Relaxed surfaces of BaCu2O2 (I41/amd)

Miller indices refer to the conventional cell with roughly a = 5.7 Å, c = 10.1 Å. A slab's termination, or an adsorbate's site, needn't be the most stable one. Unless it was free, the lattice is the bulk crystal's, which may come from another functional.

A (001) slab (8 Ba, 16 Cu and 16 O atoms), relaxed in r2SCAN with the first 14 atoms held:
40
Lattice="8.1015 0 0 0 8.1015 0 0 0 25.8344" pbc="T T F"
Cu 0 0 10.407
Cu 2.025 2.025 10.407
Cu 4.051 4.051 10.407
Cu 6.076 6.076 10.407
O 3.038 3.038 11.539
O 7.089 7.089 11.539
Ba 5.063 1.013 11.661
Ba 1.013 5.063 11.661
O 7.089 3.038 11.784
O 3.038 7.089 11.784
Cu 2.025 0 12.916
Cu 0 2.025 12.916
Cu 6.076 4.051 12.916
Cu 4.051 6.076 12.916
Ba 5.059 5.061 6.605
O 3.329 3.335 6.947
O 6.783 6.793 6.948
Cu 4.121 2.158 8.043
Cu 2.153 4.13 8.042
Cu 7.966 6.005 8.041
Cu 5.994 7.973 8.042
O 5.061 1.017 9.1
O 1.012 5.071 9.097
Ba 7.226 2.902 9.182
Ba 2.9 7.227 9.182
O 1.012 1.014 9.302
O 5.062 5.064 9.25
O 5.063 5.063 14.019
O 1.011 1.011 14.072
Ba 3.172 3.173 14.139
Ba 6.954 6.957 14.138
O 5.061 1.012 14.227
O 1.012 5.064 14.225
Cu 3.909 0.074 15.27
Cu 6.211 1.954 15.27
Cu 0.071 3.914 15.269
Cu 1.949 6.215 15.27
O 7.39 2.737 16.369
O 2.73 7.394 16.369
Ba 1.008 1.014 16.731

A (001) slab with CO added as an adsorbate (8 Ba, 1 C, 16 Cu and 17 O atoms), relaxed in r2SCAN with the first 13 atoms held:
42
Lattice="8.1015 0 0 0 8.1015 0 0 0 25.8344" pbc="T T F"
Ba 5.059 5.061 6.604
O 3.329 3.335 6.946
O 6.783 6.793 6.947
Cu 4.121 2.158 8.042
Cu 2.153 4.13 8.041
Cu 7.966 6.005 8.04
Cu 5.994 7.973 8.041
O 5.061 1.017 9.099
O 1.012 5.071 9.096
Ba 7.226 2.902 9.181
O 5.062 5.064 9.249
Ba 2.9 7.227 9.181
O 1.012 1.014 9.301
Cu 4.06 4.061 10.413
Cu 6.067 6.068 10.405
Cu 8.094 8.097 10.445
Cu 2.028 2.032 10.452
O 3.053 3.054 11.593
O 7.072 7.075 11.582
Ba 5.059 1.009 11.663
O 7.202 2.93 11.699
Ba 1.006 5.07 11.662
O 2.91 7.217 11.709
Cu 6.082 4.028 12.625
Cu 3.999 6.106 12.658
Cu 1.977 0.054 13.002
Cu 0.035 2 12.989
O 5.043 5.052 13.706
O 1.016 1.05 14.207
O 5.145 1.058 14.245
Ba 3.211 3.199 14.176
O 1.082 5.017 14.234
Ba 6.872 6.885 14.163
Cu 2.027 6.264 15.181
Cu 3.966 0.141 15.275
Cu 6.289 1.989 15.304
Cu 0.103 4.025 15.44
O 2.773 7.436 16.325
O 7.444 2.757 16.452
Ba 0.879 0.819 16.824
C 7.99 5.726 16.781
O 0.168 5.625 17.9

A (001) slab with CO added as an adsorbate (8 Ba, 1 C, 16 Cu and 17 O atoms), relaxed in r2SCAN with the first 13 atoms held:
42
Lattice="8.1015 0 0 0 8.1015 0 0 0 25.8344" pbc="T T F"
Ba 5.059 5.061 6.604
O 3.329 3.335 6.946
O 6.783 6.793 6.947
Cu 4.121 2.158 8.042
Cu 2.153 4.13 8.041
Cu 7.966 6.005 8.04
Cu 5.994 7.973 8.041
O 5.061 1.017 9.099
O 1.012 5.071 9.096
Ba 7.226 2.902 9.181
O 5.062 5.064 9.249
Ba 2.9 7.227 9.181
O 1.012 1.014 9.301
Cu 8.093 0.01 10.449
Cu 4.049 4.071 10.42
Cu 6.06 6.079 10.393
Cu 2.011 2.033 10.475
O 3.03 3.075 11.613
O 7.053 7.092 11.565
Ba 5.019 1.068 11.688
O 7.247 2.962 11.683
Ba 0.993 5.067 11.675
O 3.063 7.159 11.657
Cu 6.126 3.989 12.698
Cu 4.089 6.03 12.653
Cu 0.079 1.86 12.832
Cu 2.027 8.031 12.892
O 5.063 4.986 13.776
O 0.926 0.775 14.055
Ba 6.895 6.982 14.079
Ba 3.076 3.252 14.234
O 5.332 1.314 14.301
O 1.072 5.147 14.284
Cu 6.736 2.257 15.05
Cu 2.159 6.344 15.136
Cu 4.173 0.332 15.283
O 0.132 2.874 15.946
Cu 0.147 4.723 15.953
O 2.983 7.53 16.241
Ba 0.994 0.771 16.722
C 7.673 5.83 17.169
O 7.534 6.561 18.063

A (001) slab (8 Ba, 16 Cu and 16 O atoms), relaxed in r2SCAN with the first 13 atoms held:
40
Lattice="8.1015 0 0 0 8.1015 0 0 0 25.8344" pbc="T T F"
Ba 5.059 5.061 6.604
O 3.329 3.335 6.946
O 6.783 6.793 6.947
Cu 4.121 2.158 8.042
Cu 2.153 4.13 8.041
Cu 7.966 6.005 8.04
Cu 5.994 7.973 8.041
O 5.061 1.017 9.099
O 1.012 5.071 9.096
Ba 7.226 2.902 9.181
O 5.062 5.064 9.249
Ba 2.9 7.227 9.181
O 1.012 1.014 9.301
Cu 4.06 4.061 10.413
Cu 6.065 6.067 10.414
Cu 2.026 2.028 10.458
Cu 8.098 8.101 10.458
O 3.053 3.055 11.595
O 7.071 7.074 11.595
Ba 5.061 1.016 11.663
O 7.205 2.923 11.692
Ba 1.015 5.063 11.661
O 2.92 7.208 11.693
Cu 6.099 4.031 12.622
Cu 4.025 6.104 12.63
Cu 1.986 0.045 12.979
Cu 0.043 1.989 12.977
O 5.065 5.068 13.699
O 1.018 1.022 14.189
O 5.079 1.023 14.245
Ba 3.236 3.239 14.167
O 1.023 5.068 14.242
Ba 6.894 6.895 14.158
Cu 3.925 0.098 15.298
Cu 6.23 1.955 15.296
Cu 0.098 3.922 15.305
Cu 1.954 6.226 15.287
O 7.391 2.761 16.401
O 2.763 7.386 16.389
Ba 1.006 1.001 16.757
